Relaxed structures from a DFT study of the surface groups on Ge(100)-(2×1), with one Cl on each dimer atom

They can include metastable forms, forms that only their symmetry keeps from distorting, and reference structures, such as a clean host or a free molecule. Many lattices were held, and may come from another functional. Learned potentials proposed many of the starting structures, and made any amorphous part.

A slab (8 Cl, 56 Ge and 16 H atoms), relaxed in rev-vdW-DF2 with the first 32 atoms held:
80
Lattice="11.3135 0 0 0 11.3135 0 0 0 21" pbc="T T F"
H 9.331 0.846 4.75
H 10.467 1.982 4.75
H 0.846 3.674 4.75
H 1.982 4.811 4.75
H 3.674 6.503 4.75
H 4.811 7.639 4.75
H 6.503 9.331 4.75
H 7.639 10.467 4.75
H 3.676 0.848 4.755
H 4.809 1.98 4.755
H 6.505 3.676 4.755
H 7.637 4.809 4.755
H 9.333 6.505 4.755
H 10.465 7.637 4.755
H 0.848 9.333 4.755
H 1.98 10.465 4.755
Ge 2.828 0 5.687
Ge 8.485 0 5.687
Ge 0 2.828 5.687
Ge 5.657 2.828 5.687
Ge 2.828 5.657 5.687
Ge 8.485 5.657 5.687
Ge 0 8.485 5.687
Ge 5.657 8.485 5.687
Ge 1.414 1.414 7.101
Ge 7.071 1.414 7.101
Ge 4.243 4.243 7.101
Ge 9.899 4.243 7.101
Ge 1.414 7.071 7.101
Ge 7.071 7.071 7.101
Ge 4.243 9.899 7.101
Ge 9.899 9.899 7.101
Ge 11.294 0.02 8.554
Ge 2.81 2.846 8.554
Ge 8.503 2.81 8.553
Ge 0.019 5.637 8.554
Ge 5.637 5.676 8.554
Ge 2.846 8.467 8.553
Ge 8.467 8.503 8.553
Ge 5.676 11.294 8.554
Ge 4.243 1.414 9.939
Ge 7.071 4.243 9.939
Ge 9.899 7.07 9.939
Ge 1.414 9.9 9.939
Ge 9.898 1.415 10.076
Ge 1.415 4.241 10.076
Ge 4.241 7.072 10.076
Ge 7.072 9.898 10.076
Ge 2.828 0 11.362
Ge 5.657 2.828 11.361
Ge 8.485 5.657 11.361
Ge 0 8.485 11.36
Ge 8.485 0 11.57
Ge -0.001 2.829 11.57
Ge 2.828 5.657 11.57
Ge 5.656 8.485 11.57
Ge 1.469 1.359 12.938
Ge 7.014 1.469 12.938
Ge 4.299 4.188 12.937
Ge 9.843 4.299 12.939
Ge 7.126 7.015 12.938
Ge 1.357 7.126 12.938
Ge 9.955 9.844 12.937
Ge 4.186 9.955 12.939
Ge 5.14 0.516 14.232
Ge 3.343 2.314 14.23
Ge 7.969 3.343 14.231
Ge 6.172 5.141 14.232
Ge 10.796 6.173 14.232
Ge 9 7.971 14.23
Ge 2.312 9.001 14.231
Ge 0.515 10.798 14.231
Cl 11.282 0.031 16.26
Cl 8.515 2.799 16.26
Cl 2.797 2.861 16.259
Cl 0.025 5.631 16.263
Cl 5.628 5.686 16.262
Cl 2.856 8.457 16.261
Cl 8.453 8.517 16.259
Cl 5.682 11.288 16.263

A slab (8 Cl, 56 Ge and 16 H atoms), relaxed in PBEsol with the first 32 atoms held:
80
Lattice="11.3135 0 0 0 11.3135 0 0 0 21" pbc="T T F"
H 9.331 0.846 4.75
H 10.467 1.982 4.75
H 0.846 3.674 4.75
H 1.982 4.811 4.75
H 3.674 6.503 4.75
H 4.811 7.639 4.75
H 6.503 9.331 4.75
H 7.639 10.467 4.75
H 3.676 0.848 4.755
H 4.809 1.98 4.755
H 6.505 3.676 4.755
H 7.637 4.809 4.755
H 9.333 6.505 4.755
H 10.465 7.637 4.755
H 0.848 9.333 4.755
H 1.98 10.465 4.755
Ge 2.828 0 5.687
Ge 8.485 0 5.687
Ge 0 2.828 5.687
Ge 5.657 2.828 5.687
Ge 2.828 5.657 5.687
Ge 8.485 5.657 5.687
Ge 0 8.485 5.687
Ge 5.657 8.485 5.687
Ge 1.414 1.414 7.101
Ge 7.071 1.414 7.101
Ge 4.243 4.243 7.101
Ge 9.899 4.243 7.101
Ge 1.414 7.071 7.101
Ge 7.071 7.071 7.101
Ge 4.243 9.899 7.101
Ge 9.899 9.899 7.101
Ge 11.293 0.021 8.524
Ge 2.809 2.848 8.525
Ge 8.505 2.809 8.525
Ge 0.02 5.637 8.524
Ge 5.636 5.677 8.524
Ge 2.848 8.466 8.525
Ge 8.466 8.505 8.524
Ge 5.677 11.293 8.524
Ge 4.243 1.414 9.878
Ge 7.071 4.243 9.878
Ge 9.9 7.071 9.878
Ge 1.414 9.9 9.878
Ge 9.898 1.415 10.024
Ge 1.415 4.242 10.024
Ge 4.242 7.071 10.024
Ge 7.071 9.899 10.024
Ge 2.828 0 11.272
Ge 5.657 2.829 11.273
Ge 8.485 5.657 11.272
Ge 0 8.485 11.272
Ge 8.485 0 11.492
Ge 0 2.828 11.491
Ge 2.828 5.656 11.492
Ge 5.657 8.485 11.492
Ge 1.475 1.354 12.825
Ge 7.01 1.475 12.825
Ge 4.303 4.182 12.825
Ge 9.839 4.303 12.825
Ge 7.131 7.011 12.825
Ge 1.354 7.131 12.825
Ge 9.96 9.839 12.825
Ge 4.182 9.96 12.825
Ge 5.133 0.523 14.087
Ge 3.352 2.305 14.087
Ge 7.962 3.352 14.087
Ge 6.18 5.134 14.087
Ge 10.79 6.18 14.087
Ge 9.009 7.961 14.087
Ge 2.304 9.009 14.087
Ge 0.523 10.791 14.087
Cl 5.645 0.011 16.115
Cl 2.842 2.814 16.117
Cl 8.472 2.845 16.116
Cl 5.669 5.646 16.115
Cl 11.302 5.667 16.115
Cl 2.815 8.502 16.117
Cl 8.499 8.471 16.116
Cl 0.011 11.303 16.115
